Relaxed point defects in Cu13Ta3Nb9O36 (P1)

Each is one defect in a periodic cell, named by the atoms that it adds and removes. Nearby atoms may have rearranged, and its site needn't be the most stable one. Unless it was free, the lattice is the bulk crystal's, which may come from another functional.

One O vacancy (Cu26Nb18O71Ta6, net moment 0.7 μB), relaxed in r2SCAN:
121
Lattice="5.72 -6.3928 -0.0001 -7.1532 -6.3978 -0.0023 11.3798 -12.8397 -20.3083" pbc="T T T"
Cu 9.136 -24.574 -20.29
Cu 11.588 -20.302 -20.304
Cu 5.191 -20.156 -20.288
Cu 9.706 -18.2 -20.306
O 8.405 -21.25 -20.098
O 8.967 -15.003 -20.141
Cu 5.823 -17.804 -19.313
Cu 12.208 -17.855 -18.962
O 15.506 -18.795 -18.712
O 11.646 -14.473 -18.716
O 10.952 -20.844 -18.647
O 9.1 -18.771 -18.645
Ta 9.64 -14.417 -18.484
Ta 8.95 -20.78 -18.347
O 8.989 -22.587 -17.648
O 7.152 -20.523 -17.649
O 9.709 -16.175 -17.642
O 7.893 -14.144 -17.64
O 5.192 -18.357 -17.411
O 11.614 -18.375 -17.314
Nb 5.419 -20.463 -16.935
Ta 3.164 -17.942 -16.944
Ta 9.588 -17.892 -16.896
Nb 6.185 -14.08 -16.898
O 10.475 -13.641 -16.581
O 9.76 -20.025 -16.527
O 7.849 -17.874 -16.197
O 5.984 -15.796 -16.201
O 12.429 -15.796 -16.23
O 8.568 -11.486 -16.229
Nb 6.073 -17.594 -15.455
Nb 12.547 -17.57 -15.416
O 5.838 -19.655 -15.202
O 3.994 -17.592 -15.204
O 10.46 -17.553 -15.166
O 6.593 -13.242 -15.166
Cu 3.43 -14.191 -14.89
Cu 9.873 -14.189 -14.928
O 6.444 -17.252 -13.739
O 7.219 -10.817 -13.709
Cu 5.129 -20.182 -13.549
Cu 3.384 -18.23 -13.548
Cu 5.86 -13.774 -13.528
Cu 4.12 -11.822 -13.526
O 2.741 -14.812 -13.366
O 9.209 -14.783 -13.377
Cu 5.796 -17.828 -12.171
Cu 6.536 -11.418 -12.16
O 5.24 -14.448 -11.905
O 11.68 -14.443 -11.908
O 3.38 -12.366 -11.905
O 9.818 -12.361 -11.909
Nb 3.185 -14.413 -11.67
Nb 9.618 -14.414 -11.665
O 3.266 -16.197 -10.868
O 1.419 -14.133 -10.87
O 7.849 -14.133 -10.879
O 3.981 -9.809 -10.877
O 5.182 -18.38 -10.539
O 5.903 -11.982 -10.536
Nb 3.109 -17.917 -10.155
Nb -0.307 -14.1 -10.156
Nb 6.128 -14.102 -10.142
Nb 3.82 -11.523 -10.141
O 4.057 -13.633 -9.76
O 4.765 -7.245 -9.761
O 5.973 -15.818 -9.42
O 2.098 -11.488 -9.42
O 8.539 -11.49 -9.422
O 6.685 -9.417 -9.422
Nb 0.329 -11.212 -8.62
Nb 6.77 -11.207 -8.64
O 0.138 -13.256 -8.396
O 6.565 -13.261 -8.387
O -1.723 -11.176 -8.395
O 4.705 -11.182 -8.386
Cu 3.415 -14.208 -8.146
Cu 4.152 -7.794 -8.122
O 0.752 -10.834 -6.915
O 7.174 -10.845 -6.929
Cu 5.832 -13.807 -6.756
Cu 4.081 -11.85 -6.756
Cu 6.555 -7.4 -6.771
Cu 4.811 -5.449 -6.771
O 2.67 -14.876 -6.653
O 3.507 -8.37 -6.551
Cu 6.497 -11.451 -5.394
Cu 0.097 -11.42 -5.354
O 3.33 -12.375 -5.122
O -0.494 -8.102 -5.123
O 5.943 -8.045 -5.131
O 4.101 -5.986 -5.131
Nb -2.524 -8.011 -5.007
Nb 3.854 -8.06 -4.82
O 1.433 -14.155 -4.124
O 3.953 -9.854 -4.085
O -2.473 -9.789 -4.123
O 2.082 -7.763 -4.085
O 0.175 -5.596 -3.754
O -0.525 -11.976 -3.722
Nb -0.287 -14.08 -3.453
Nb -2.591 -11.508 -3.452
Nb 3.73 -11.562 -3.319
Nb 0.36 -7.793 -3.319
O 4.757 -7.252 -2.958
O -1.664 -7.241 -2.971
O 2.822 -5.092 -2.685
O 0.969 -3.021 -2.683
O 2.061 -11.468 -2.524
O 0.265 -9.463 -2.524
Ta 1.031 -4.83 -2.038
Ta 0.262 -11.271 -1.652
O -1.722 -11.099 -1.645
O -5.504 -6.869 -1.646
O 0.865 -6.858 -1.625
O -1.002 -4.771 -1.625
Cu 4.084 -7.856 -1.35
Cu -2.282 -7.789 -1.347
O 1.487 -4.425 -0.23
Cu 1.816 -9.88 -0.012
Cu 2.831 -3.217 -0.019
